Relaxed structures from a DFT study of an O vacancy in amorphous In-Ga-Zn oxide (In:Ga:Zn = 2:1:1)

They can include metastable forms and reference structures, such as a clean host or a free molecule. Learned potentials proposed many of the starting structures, and made any amorphous part.

A periodic cell (Ga18In36O98Zn18, charge +2), relaxed in HSE06:
170
Lattice="12.996 0 0 0 12.996 0 0 0 12.996" pbc="T T T"
Zn 4.229 11.781 0.047
O 2.956 6.301 0.056
O 10.562 2.143 0.245
O 5.309 8.464 0.159
O 11.165 12.39 0.163
O 3.494 0.857 0.354
In 10.454 6.423 0.411
O 8.618 12.532 0.432
In 7.357 8.574 0.485
O 5.889 12.761 0.6
In 12.122 3.467 1.004
In 4.848 6.672 1.072
Ga 9.989 0.579 1.197
Zn 8.888 3.582 1.156
Zn 6.067 3.761 1.155
O 9.046 7.686 1.173
Ga 2.483 8.722 1.292
O 1.305 10.207 1.336
Zn 2.53 4.491 1.533
O 0.587 4.967 1.471
O 8.373 1.818 1.678
O 10.45 4.65 1.727
Zn 7.28 11.925 1.743
O 1.02 0.352 1.75
O 1.14 7.582 1.804
O 7.152 10.064 1.97
O 11.532 7.259 2.129
O 3.987 11.338 2.064
In 4.713 0.481 2.265
O 6.452 7.363 2.29
O 10.981 10.072 2.4
O 4.114 5.348 2.483
O 3.777 8.276 2.462
In 12.807 9.178 2.472
O 5.416 2.426 2.601
O 7.341 4.348 2.57
In 5.305 9.633 2.698
In 2.011 11.767 2.656
O 12.276 2.548 2.942
In 9.828 8.381 2.885
O 10.445 0.276 2.954
In 1.234 1.836 3.169
In 0.142 6.243 3.201
O 2.422 3.469 3.342
Ga 7.198 6.066 3.308
In 7.377 2.145 3.443
O 6.552 12.93 3.394
Ga 10.164 4.891 3.535
Zn 11.324 11.609 3.483
Zn 4.414 3.708 3.561
O 3.03 0.562 3.719
Ga 10.851 1.829 3.846
O 9.007 6.29 3.806
Zn 3.521 6.633 3.817
O 0.431 11.199 3.808
O 9.586 3.209 4.142
O 11.745 5.224 4.389
O 12.952 8.204 4.425
O 1.754 5.957 4.547
O 5.705 10.163 4.662
O 9.616 8.824 4.841
Ga 6.574 11.826 4.935
O 6.552 6.529 5.022
O 4.397 4.396 5.321
O 3.615 7.8 5.298
O 1.19 1.964 5.366
O 11.332 11.223 5.425
O 8.312 11.664 5.418
O 7.331 2.323 5.482
In 2.307 4.154 5.515
Ga 2.734 0.818 5.577
O 10.847 1.301 5.605
Zn 8.684 7.099 5.652
In 11.513 8.956 5.776
In 5.462 8.443 5.904
In 0.372 11.435 5.905
In 1.624 7.677 6.005
O 2.364 12.078 6.04
Zn 9.952 12.579 6.092
Ga 11.708 5.546 6.217
O 5.441 12.646 6.17
Zn 8.816 10.046 6.27
Zn 12.475 2.118 6.381
In 9.203 3.067 6.354
In 6.045 5.084 6.48
O 10.504 6.906 6.5
O 7.509 8.596 6.597
In 5.809 1.69 6.745
O 11.283 3.864 6.827
O 0.64 9.486 6.763
O 3.689 1.687 6.87
O 8.159 4.862 6.89
O 0.202 6.332 6.851
In 4.046 11.569 7.339
O 4.415 9.494 7.471
O 10.474 9.543 7.54
O 2.137 4.278 7.562
O 5.462 3.598 7.843
O 5.881 6.797 7.874
O 9.475 12.272 7.927
O 2.366 7.35 8.049
O 12.75 11.893 8.011
O 12.615 1.887 8.247
O 9.655 2.402 8.269
Zn 10.541 7.723 8.268
Ga 7.26 7.984 8.298
O 6.989 1.431 8.448
In 3.487 3.13 8.671
Ga 11.31 3.178 8.725
In 1.11 5.811 8.663
In 1.058 10.322 8.656
Zn 8.49 5.265 8.752
Ga 3.611 8.449 8.78
O 2.395 12.117 8.766
In 10.902 11.165 8.917
O 8.8 7.216 9.032
In 0.922 0.57 9.115
O 5.1 11.706 9.167
In 8.833 0.722 9.277
O 12.511 4.591 9.392
Zn 6.504 3.078 9.547
O 12.029 7.282 9.501
O 7.436 9.265 9.547
Zn 5.767 0.411 9.569
Zn 5.329 5.991 9.582
O 2.609 9.629 9.828
O 9.968 4.7 9.865
O 1.99 2.281 9.96
O 4.82 2.002 10.086
O 3.994 4.745 10.098
O 6.99 4.899 10.079
O 4.603 7.762 10.194
O 12.802 10.13 10.309
Zn 3.441 11.427 10.31
Ga 11.335 5.811 10.483
O 10.249 9.711 10.51
O 10.279 12.581 10.494
In 6.622 10.784 10.56
O 11.312 2.654 10.651
Ga 8.752 8.374 10.743
O 7.282 12.712 10.707
O 8.431 2.084 10.95
In 0.539 3.468 10.894
Ga 11.754 8.59 10.858
O 1.406 5.478 10.953
O 0.336 0.13 11.054
Ga 9.648 3.398 11.208
O 10.336 7.299 11.454
Ga 3.138 5.161 11.623
O 4.852 10.573 11.579
In 11.531 0.858 11.692
O 7.568 7.29 11.724
Ga 4.314 8.793 11.675
Ga 7.328 5.489 11.826
In 4.252 2.263 12.036
O 8.13 9.931 12.001
In 1.132 10.109 11.973
O 2.435 11.736 12.048
In 9.74 11.259 12.088
O 11.937 5.319 12.249
O 12.878 8.362 12.318
In 7.346 0.936 12.482
O 8.878 4.605 12.466
O 2.681 8.832 12.485
O 6.169 2.583 12.645
In 1.505 0.579 12.738
O 0.336 2.404 12.66
O 2.999 3.687 12.745
O 5.869 5.271 12.915
In 0.76 6.515 12.877

A periodic cell (Ga18In36O98Zn18, charge +2), relaxed in r2SCAN:
170
Lattice="12.996 0 0 0 12.996 0 0 0 12.996" pbc="T T T"
In 0.934 6.744 0.023
O 5.304 8.421 0.029
Zn 4.238 11.705 0.069
O 5.412 2.41 0.23
O 10.985 12.453 0.334
O 10.46 2.201 0.399
In 10.754 6.636 0.369
In 7.387 8.581 0.41
O 8.368 12.578 0.449
O 5.509 12.877 0.878
In 4.843 6.647 0.977
In 12.123 3.486 1.076
Zn 8.874 3.707 1.125
O 9.153 7.761 1.082
O 1.031 10.609 1.116
O 2.472 0.487 1.154
Ga 9.722 0.66 1.244
Zn 2.536 4.32 1.337
Ga 2.584 9.12 1.35
O 8.102 1.937 1.484
Zn 5.905 3.884 1.479
O 0.68 5.069 1.467
O 10.514 4.761 1.672
O 1.215 7.947 1.835
O 7.077 10.105 1.85
O 3.711 10.648 1.776
Zn 7.045 11.989 1.804
In 4.239 1.275 1.972
O 6.535 7.376 2.126
O 11.596 7.346 2.227
O 4.249 5.115 2.267
O 3.836 8.039 2.38
O 7.469 4.455 2.456
In 12.792 9.463 2.523
In 2.108 11.914 2.515
O 10.838 10.166 2.574
O 2.758 2.918 2.687
In 5.346 9.438 2.703
O 12.38 2.232 2.867
In 9.842 8.337 2.903
O 10.013 0.363 3.06
O 5.488 2.518 3.057
Ga 7.304 6.125 3.194
In 0.224 6.377 3.193
In 7.481 2.014 3.484
Ga 10.221 4.921 3.487
O 6.908 12.94 3.483
O 2.99 0.451 3.803
In 1.271 1.976 3.758
Zn 4.181 3.724 3.78
O 9.062 6.323 3.838
Zn 3.701 6.559 3.81
O 0.889 10.882 3.771
Zn 10.259 11.503 3.806
Ga 10.894 1.769 3.862
O 9.653 3.208 4.043
O 11.81 5.219 4.333
O 1.911 6.023 4.385
O 0.005 8.191 4.42
O 5.907 10.082 4.634
O 6.375 6.455 4.77
O 9.704 8.77 4.886
Ga 6.845 11.742 4.869
O 8.668 11.516 5.245
O 4.244 4.736 5.343
O 3.684 7.891 5.282
O 0.88 3.218 5.362
O 11.453 11.286 5.439
O 7.338 2.589 5.506
O 0.929 0.593 5.556
Ga 2.849 0.409 5.709
O 10.848 1.385 5.665
In 0.55 11.507 5.746
Zn 8.985 6.955 5.779
In 1.665 7.813 5.798
In 5.649 8.251 5.79
In 11.588 9.024 5.773
In 2.242 4.586 6.011
In 6.253 4.927 6.2
Ga 11.898 5.436 6.165
O 2.755 11.636 6.188
O 5.764 12.53 6.162
In 9.345 3.093 6.313
Zn 8.892 9.938 6.338
Zn 10.187 12.632 6.283
Zn 12.683 2.088 6.417
O 10.871 6.935 6.53
O 7.674 8.403 6.549
O 3.775 1.744 6.587
O 0.554 9.495 6.629
In 5.896 1.614 6.691
O 8.39 5.08 6.691
O 0.584 6.018 6.69
O 11.274 3.917 6.961
In 4.466 11.247 7.254
O 5.021 9.234 7.589
O 10.487 9.534 7.583
O 5.934 6.657 7.748
O 5.69 3.655 7.752
O 9.44 12.263 7.982
O 2.382 4.287 8.072
O 2.126 7.726 8.105
O 12.465 1.76 8.276
O 9.522 2.421 8.285
Zn 10.59 7.705 8.293
Ga 7.207 7.929 8.27
O 12.826 11.65 8.322
O 6.971 1.283 8.441
Zn 8.579 5.261 8.64
Ga 3.674 8.571 8.648
In 0.933 9.822 8.623
O 2.696 0.268 8.734
In 3.158 2.41 8.684
In 1.009 5.911 8.733
Ga 11.264 3.118 8.819
Zn 5.339 5.286 8.943
O 8.82 7.202 8.969
O 2.909 10.249 9.024
In 10.843 11.128 9.004
O 5.252 11.801 9.09
In 0.673 0.415 9.239
In 8.829 0.731 9.39
Zn 6.764 2.982 9.417
O 12.582 4.473 9.527
O 12.127 7.213 9.466
O 7.474 9.258 9.477
Zn 5.697 0.537 9.731
O 9.999 4.618 9.788
O 7.08 4.85 9.954
Zn 3.473 11.893 9.997
O 4.82 2.218 10.095
O 1.692 2.183 10.307
O 4.09 4.939 10.29
O 4.065 7.823 10.319
Ga 11.35 5.703 10.487
O 10.392 9.644 10.538
O 0.189 9.747 10.54
In 6.668 10.817 10.488
O 10.967 2.411 10.631
O 10.234 12.561 10.588
Ga 8.8 8.338 10.666
O 1.431 5.971 10.834
Ga 11.834 8.473 10.947
O 7.146 12.792 10.876
O 8.042 2.223 10.992
Ga 3.226 6.313 11.054
Ga 9.487 3.372 11.181
In 0.753 3.841 11.228
O 10.298 7.141 11.313
O 0.3 12.803 11.287
O 4.896 10.667 11.509
O 7.537 7.316 11.641
Ga 7.339 5.52 11.692
Ga 4.198 9.025 11.744
In 4.52 3.537 11.751
O 2.803 12.228 11.782
In 11.573 0.894 11.912
O 8.163 9.919 11.909
In 1.116 10.873 12.047
In 1.899 1.174 12.247
O 12.068 5.153 12.196
In 9.636 11.322 12.212
O 8.822 4.617 12.393
O 2.51 9.147 12.456
O 0.12 2.326 12.644
O 2.599 3.385 12.572
O 12.398 8.04 12.635
In 7.01 1.07 12.661
O 5.829 5.106 12.732
O 3.033 6.337 12.882

A periodic cell (Ga18In36O98Zn18, charge +2), relaxed in HSE06:
170
Lattice="12.996 0 0 0 12.996 0 0 0 12.996" pbc="T T T"
In 0.936 6.739 0.048
Zn 4.225 11.715 0.049
O 5.425 2.422 0.2
O 10.94 12.46 0.324
O 10.473 2.2 0.435
In 10.766 6.654 0.378
In 7.397 8.569 0.408
O 8.344 12.608 0.455
O 5.479 12.905 0.865
In 4.843 6.646 0.965
O 2.476 0.496 1.139
In 12.125 3.494 1.088
Zn 8.883 3.715 1.141
O 9.17 7.781 1.1
O 1.028 10.626 1.107
Ga 9.709 0.671 1.258
Zn 2.53 4.317 1.342
Ga 2.586 9.132 1.342
O 8.101 1.944 1.504
Zn 5.924 3.887 1.459
O 0.681 5.084 1.485
O 10.527 4.774 1.674
O 1.219 7.968 1.845
O 7.038 10.108 1.801
O 3.709 10.654 1.773
Zn 7.002 11.989 1.777
In 4.226 1.301 1.953
O 6.529 7.381 2.118
O 11.615 7.342 2.233
O 4.234 5.138 2.264
O 7.467 4.483 2.442
O 3.845 8.054 2.352
In 12.82 9.475 2.533
In 2.126 11.924 2.49
O 10.877 10.154 2.596
O 2.765 2.918 2.69
In 5.346 9.438 2.689
O 12.4 2.245 2.878
In 9.881 8.334 2.91
O 5.491 2.517 3.034
O 10.034 0.371 3.063
Ga 7.305 6.14 3.192
In 0.23 6.393 3.214
In 7.457 1.958 3.479
Ga 10.235 4.936 3.489
O 6.9 12.905 3.473
O 0.932 10.882 3.744
O 2.973 0.459 3.794
In 1.282 1.981 3.761
Zn 4.201 3.746 3.763
O 9.064 6.329 3.834
Zn 3.668 6.597 3.784
Zn 10.289 11.51 3.803
Ga 10.903 1.785 3.861
O 9.688 3.232 4.055
O 11.817 5.245 4.343
O 1.907 6.029 4.405
O 0.025 8.204 4.448
O 5.923 10.067 4.609
O 6.37 6.472 4.768
O 9.734 8.757 4.885
Ga 6.866 11.723 4.864
O 8.687 11.502 5.232
O 3.679 7.904 5.272
O 0.926 3.187 5.381
O 4.245 4.704 5.363
O 11.494 11.284 5.434
O 7.404 2.465 5.493
O 0.943 0.571 5.558
Ga 2.857 0.408 5.706
O 10.867 1.386 5.657
In 0.593 11.49 5.696
Zn 8.998 6.952 5.777
In 1.671 7.807 5.831
In 5.638 8.269 5.78
In 11.602 9.035 5.783
In 2.249 4.585 6.017
In 6.231 4.991 6.225
Ga 11.894 5.441 6.176
O 2.787 11.639 6.183
O 5.809 12.505 6.171
In 9.348 3.091 6.303
Zn 8.903 9.922 6.32
Zn 10.217 12.626 6.281
Zn 12.691 2.07 6.418
O 10.878 6.94 6.542
O 7.66 8.408 6.546
O 3.817 1.69 6.619
O 0.568 9.519 6.648
In 5.928 1.601 6.692
O 8.376 5.071 6.68
O 0.586 5.995 6.702
O 11.261 3.925 6.962
In 4.495 11.25 7.239
O 4.988 9.237 7.571
O 10.494 9.541 7.572
O 5.749 3.659 7.728
O 5.934 6.663 7.763
O 9.455 12.278 7.978
O 2.382 4.253 8.069
O 2.136 7.685 8.075
O 12.464 1.776 8.283
O 9.517 2.434 8.279
Zn 10.598 7.718 8.303
Ga 7.209 7.936 8.266
O 6.974 1.266 8.446
O 12.772 11.657 8.406
Zn 8.587 5.269 8.635
Ga 3.642 8.576 8.637
In 0.899 9.872 8.639
O 2.618 0.274 8.74
In 3.122 2.375 8.689
In 1.015 5.881 8.734
Ga 11.258 3.124 8.819
Zn 5.362 5.267 8.955
O 8.819 7.213 8.966
O 2.87 10.236 9.025
In 10.803 11.118 9.017
O 5.213 11.803 9.094
In 0.62 0.425 9.273
In 8.839 0.741 9.372
Zn 6.764 2.971 9.408
O 12.58 4.465 9.541
O 12.124 7.199 9.479
O 7.443 9.249 9.493
Zn 5.704 0.533 9.732
O 10.005 4.62 9.791
O 7.095 4.84 9.96
Zn 3.425 11.896 9.967
O 4.799 2.219 10.074
O 1.678 2.186 10.332
O 4.109 4.955 10.306
O 4.03 7.834 10.31
Ga 11.357 5.697 10.504
O 10.391 9.604 10.504
In 6.644 10.811 10.492
O 10.935 2.392 10.632
O 0.198 9.733 10.562
O 10.196 12.554 10.589
Ga 8.804 8.335 10.667
O 1.437 5.944 10.82
Ga 11.839 8.459 10.949
O 7.116 12.773 10.896
O 8.034 2.199 10.977
Ga 3.218 6.318 11.049
Ga 9.46 3.37 11.154
In 0.751 3.844 11.239
O 10.305 7.128 11.329
O 0.272 12.82 11.318
O 4.892 10.656 11.517
In 4.503 3.529 11.736
Ga 7.334 5.514 11.698
O 7.57 7.303 11.657
Ga 4.194 9.017 11.742
O 2.777 12.23 11.765
In 11.553 0.909 11.936
O 8.17 9.918 11.906
In 1.111 10.875 12.049
In 1.87 1.173 12.249
O 12.081 5.152 12.207
In 9.578 11.363 12.211
O 8.795 4.578 12.388
O 2.519 9.171 12.463
O 2.602 3.385 12.577
O 12.408 8.014 12.631
In 7 1.077 12.654
O 0.11 2.343 12.652
O 5.818 5.108 12.726
O 3.02 6.365 12.873
O 5.323 8.383 12.982

A periodic cell (Ga18In36O98Zn18, charge +2), relaxed in r2SCAN:
170
Lattice="12.996 0 0 0 12.996 0 0 0 12.996" pbc="T T T"
O 5.286 8.431 0.033
Zn 4.205 11.744 0.109
O 3.225 2.788 0.284
In 10.427 6.349 0.328
O 10.953 12.418 0.291
O 10.54 2.127 0.444
O 8.328 12.572 0.413
In 7.338 8.616 0.468
O 5.37 0.15 0.757
In 4.767 6.701 1.032
Zn 8.906 3.602 1.099
Zn 6.078 3.855 1.222
O 8.978 7.578 1.181
O 1.079 10.581 1.177
Ga 9.721 0.594 1.267
In 12.195 3.36 1.258
Ga 2.544 9.157 1.343
O 2.15 0.508 1.353
Zn 2.548 4.349 1.444
O 0.661 4.994 1.446
O 8.181 1.884 1.541
O 10.519 4.6 1.717
Zn 6.854 12.133 1.727
O 1.178 7.914 1.819
O 6.95 10.239 1.804
O 3.725 10.716 1.794
In 3.956 1.457 1.894
O 11.579 7.191 1.949
O 6.442 7.481 2.261
O 7.501 4.463 2.443
O 4.119 5.281 2.402
O 3.764 8.148 2.385
In 12.819 9.477 2.531
O 10.839 10.062 2.522
In 2.127 11.888 2.628
O 5.468 2.631 2.724
In 5.312 9.492 2.761
O 2.7 3.025 2.934
In 9.94 8.194 2.869
O 12.368 2.138 2.986
O 10.051 0.258 3.067
In 0.178 6.337 3.114
Ga 7.294 6.145 3.169
In 7.377 2.078 3.45
Ga 10.184 4.828 3.521
O 6.839 12.993 3.465
Zn 4.324 3.82 3.734
Zn 3.575 6.65 3.741
Zn 10.225 11.395 3.749
O 9.075 6.267 3.834
O 2.989 0.447 3.911
Ga 10.852 1.669 3.925
In 1.265 1.923 3.863
O 0.921 10.82 3.86
O 9.638 3.134 4.112
O 11.789 5.212 4.311
O 12.887 8.141 4.333
O 1.843 6.031 4.386
O 5.843 10.121 4.718
O 6.47 6.433 4.828
O 9.659 8.727 4.832
Ga 6.831 11.78 4.836
O 8.641 11.489 5.198
O 3.659 7.865 5.274
O 0.851 3.215 5.431
O 4.297 4.606 5.421
O 11.417 11.224 5.369
O 7.248 2.666 5.476
O 0.909 0.572 5.652
O 10.843 1.326 5.733
In 1.614 7.782 5.749
In 11.538 8.992 5.733
Ga 2.829 0.38 5.798
Zn 8.946 6.924 5.758
In 5.627 8.189 5.801
In 0.492 11.495 5.807
In 2.273 4.557 5.965
Ga 11.921 5.439 6.144
In 6.282 4.894 6.222
Zn 10.165 12.545 6.232
O 5.808 12.581 6.17
In 9.335 3.086 6.343
Zn 8.85 9.908 6.286
O 2.744 11.627 6.349
Zn 12.658 2.088 6.465
O 10.852 6.916 6.514
O 7.647 8.394 6.567
O 0.512 9.42 6.58
O 3.746 1.685 6.722
In 5.861 1.68 6.727
O 8.418 5.06 6.734
O 0.593 6.029 6.692
O 11.296 3.907 6.919
In 4.579 11.203 7.166
O 10.453 9.542 7.537
O 4.977 9.195 7.604
O 5.766 3.667 7.812
O 5.941 6.629 7.796
O 9.471 12.222 7.959
O 2.454 4.322 8.05
O 2.124 7.763 8.101
O 12.819 11.648 8.056
O 9.653 2.426 8.308
Zn 10.549 7.731 8.25
Ga 7.186 7.925 8.29
O 7.066 1.31 8.383
O 12.673 1.931 8.385
In 0.925 9.751 8.565
In 3.088 2.427 8.736
Zn 8.539 5.302 8.671
In 1.145 5.919 8.707
Ga 3.659 8.578 8.726
Ga 11.328 3.223 8.783
O 2.563 0.365 8.99
Zn 5.357 5.251 9.004
O 8.818 7.239 9.008
In 10.888 11.095 8.971
O 5.165 11.76 9.082
In 0.537 0.264 9.19
O 2.819 10.176 9.241
In 8.892 0.714 9.321
O 12.562 4.649 9.408
Zn 6.808 2.955 9.49
O 12.104 7.413 9.451
O 7.404 9.25 9.501
Zn 5.759 0.479 9.582
O 10.035 4.747 9.775
O 4.874 2.133 9.945
O 7.125 4.829 10.029
Zn 3.408 11.885 10.065
O 12.899 10.13 10.318
O 4.184 4.922 10.429
Ga 11.369 5.908 10.407
O 4.069 7.774 10.366
O 10.263 9.727 10.53
In 6.631 10.815 10.503
O 10.34 12.628 10.536
O 2.147 2.651 10.719
O 11.251 2.68 10.725
Ga 8.753 8.384 10.694
O 1.444 5.957 10.805
O 7.242 12.77 10.752
O 8.326 2.185 10.884
Ga 11.78 8.643 10.937
Ga 9.593 3.479 11.122
In 0.457 3.843 11.142
Ga 3.227 6.259 11.153
O 0.291 12.964 11.257
O 10.359 7.291 11.396
O 4.877 10.717 11.542
In 4.347 3.266 11.639
O 7.583 7.322 11.691
Ga 4.212 9.046 11.734
Ga 7.293 5.532 11.76
In 11.557 0.94 11.916
O 8.107 9.936 11.946
O 2.683 12.148 11.889
O 12.098 5.392 12.124
In 1.019 10.653 12.067
In 9.606 11.35 12.121
In 1.873 1.127 12.336
O 8.926 4.692 12.423
O 12.792 8.547 12.431
In 7.128 1.058 12.509
O 2.539 9.124 12.457
O 6.11 2.779 12.594
O 0.215 2.44 12.705
O 5.865 5.319 12.895
O 2.92 6.212 12.965
In 0.774 6.786 12.984

A periodic cell (Ga18In36O98Zn18, charge +2), relaxed in HSE06:
170
Lattice="12.996 0 0 0 12.996 0 0 0 12.996" pbc="T T T"
In 0.783 6.774 0.029
O 5.315 8.385 0.022
Zn 4.151 11.75 0.095
O 3.211 2.797 0.267
In 10.444 6.359 0.334
O 10.921 12.432 0.264
O 8.314 12.6 0.401
O 10.553 2.127 0.473
In 7.358 8.605 0.457
O 5.349 0.143 0.726
In 4.782 6.682 1.04
Zn 8.923 3.607 1.119
Zn 6.102 3.837 1.212
O 9.017 7.615 1.171
O 1.095 10.56 1.194
O 2.216 0.458 1.291
Ga 9.713 0.601 1.268
In 12.201 3.365 1.269
Zn 2.543 4.348 1.445
Ga 2.563 9.142 1.375
O 0.659 5.009 1.47
O 8.181 1.892 1.559
O 10.535 4.611 1.719
Zn 6.829 12.127 1.697
In 3.954 1.48 1.839
O 6.946 10.232 1.757
O 3.729 10.705 1.805
O 1.185 7.918 1.851
O 11.588 7.176 1.965
O 6.463 7.472 2.251
O 7.498 4.465 2.449
O 4.101 5.29 2.408
O 3.796 8.141 2.39
O 10.883 10.051 2.548
In 12.855 9.492 2.577
In 2.148 11.892 2.622
O 5.457 2.614 2.714
In 5.34 9.479 2.73
O 2.692 3.002 2.915
In 9.967 8.197 2.866
O 12.388 2.149 2.996
O 10.072 0.268 3.059
In 0.184 6.351 3.138
Ga 7.293 6.14 3.178
In 7.344 2.031 3.442
Ga 10.2 4.848 3.522
O 6.825 12.959 3.452
Zn 4.311 3.815 3.717
Zn 3.563 6.662 3.75
Zn 10.255 11.405 3.744
O 9.074 6.274 3.828
O 2.942 0.451 3.915
Ga 10.857 1.687 3.917
In 1.27 1.929 3.886
O 0.934 10.856 3.863
O 9.674 3.162 4.122
O 11.794 5.242 4.324
O 1.839 6.039 4.412
O 12.907 8.155 4.36
O 5.867 10.095 4.676
O 6.443 6.443 4.825
O 9.684 8.718 4.824
Ga 6.832 11.763 4.831
O 8.644 11.484 5.185
O 3.652 7.861 5.299
O 0.878 3.204 5.449
O 4.295 4.572 5.424
O 11.434 11.223 5.375
O 7.288 2.583 5.458
O 0.907 0.564 5.686
O 10.841 1.335 5.72
In 11.545 9.003 5.74
Ga 2.822 0.376 5.804
Zn 8.957 6.925 5.753
In 1.616 7.777 5.786
In 5.618 8.217 5.787
In 0.5 11.496 5.809
In 2.279 4.56 5.97
In 6.252 4.947 6.248
Ga 11.918 5.452 6.157
O 5.822 12.55 6.179
Zn 10.162 12.553 6.217
In 9.329 3.098 6.328
Zn 8.853 9.896 6.259
O 2.755 11.626 6.349
Zn 12.643 2.095 6.464
O 10.858 6.93 6.524
O 7.632 8.398 6.56
O 0.517 9.43 6.596
O 3.778 1.647 6.734
In 5.882 1.67 6.716
O 8.398 5.062 6.72
O 0.595 6.017 6.709
O 11.281 3.925 6.923
In 4.572 11.214 7.188
O 10.451 9.554 7.526
O 4.958 9.203 7.593
O 5.799 3.671 7.796
O 5.943 6.634 7.818
O 2.459 4.297 8.046
O 9.475 12.251 7.951
O 2.118 7.742 8.102
O 12.789 11.641 8.09
O 9.626 2.458 8.3
Zn 10.554 7.75 8.258
Ga 7.18 7.944 8.286
O 7.058 1.296 8.377
O 12.634 1.94 8.379
In 0.905 9.766 8.575
In 3.08 2.405 8.727
Zn 8.546 5.323 8.662
In 1.16 5.889 8.708
Ga 3.643 8.574 8.716
Ga 11.31 3.238 8.787
O 2.513 0.374 8.974
Zn 5.384 5.24 9.03
O 8.812 7.265 9.002
In 10.852 11.104 8.961
O 5.126 11.761 9.104
In 0.494 0.285 9.178
O 2.799 10.165 9.214
In 8.891 0.735 9.302
O 12.568 4.642 9.427
Zn 6.808 2.95 9.481
O 12.097 7.414 9.462
O 7.379 9.258 9.51
Zn 5.76 0.472 9.574
O 10.043 4.771 9.772
O 4.861 2.129 9.924
O 7.148 4.825 10.038
Zn 3.348 11.881 10.041
Ga 11.383 5.912 10.422
O 4.044 7.779 10.364
O 12.934 10.114 10.352
O 4.214 4.929 10.463
O 10.278 9.727 10.513
In 6.609 10.816 10.516
O 10.306 12.634 10.524
O 2.155 2.647 10.719
O 11.205 2.688 10.725
Ga 8.757 8.398 10.688
O 1.464 5.92 10.791
O 7.225 12.761 10.753
O 8.308 2.185 10.87
Ga 11.786 8.639 10.942
Ga 9.561 3.498 11.097
In 0.479 3.856 11.146
O 0.252 0.082 11.222
Ga 3.229 6.256 11.159
O 10.371 7.3 11.409
In 4.322 3.238 11.618
O 4.875 10.695 11.562
O 7.61 7.324 11.69
Ga 4.234 9.021 11.749
Ga 7.305 5.538 11.766
In 11.518 0.966 11.909
O 8.119 9.944 11.933
O 2.611 12.098 11.858
O 12.117 5.414 12.134
In 1.048 10.537 12.094
In 9.578 11.38 12.102
In 1.827 1.115 12.314
O 8.927 4.685 12.424
O 12.828 8.519 12.419
In 7.11 1.055 12.489
O 2.576 9.085 12.498
O 6.074 2.754 12.586
O 0.22 2.487 12.709
O 5.901 5.322 12.917
O 2.918 6.218 12.967
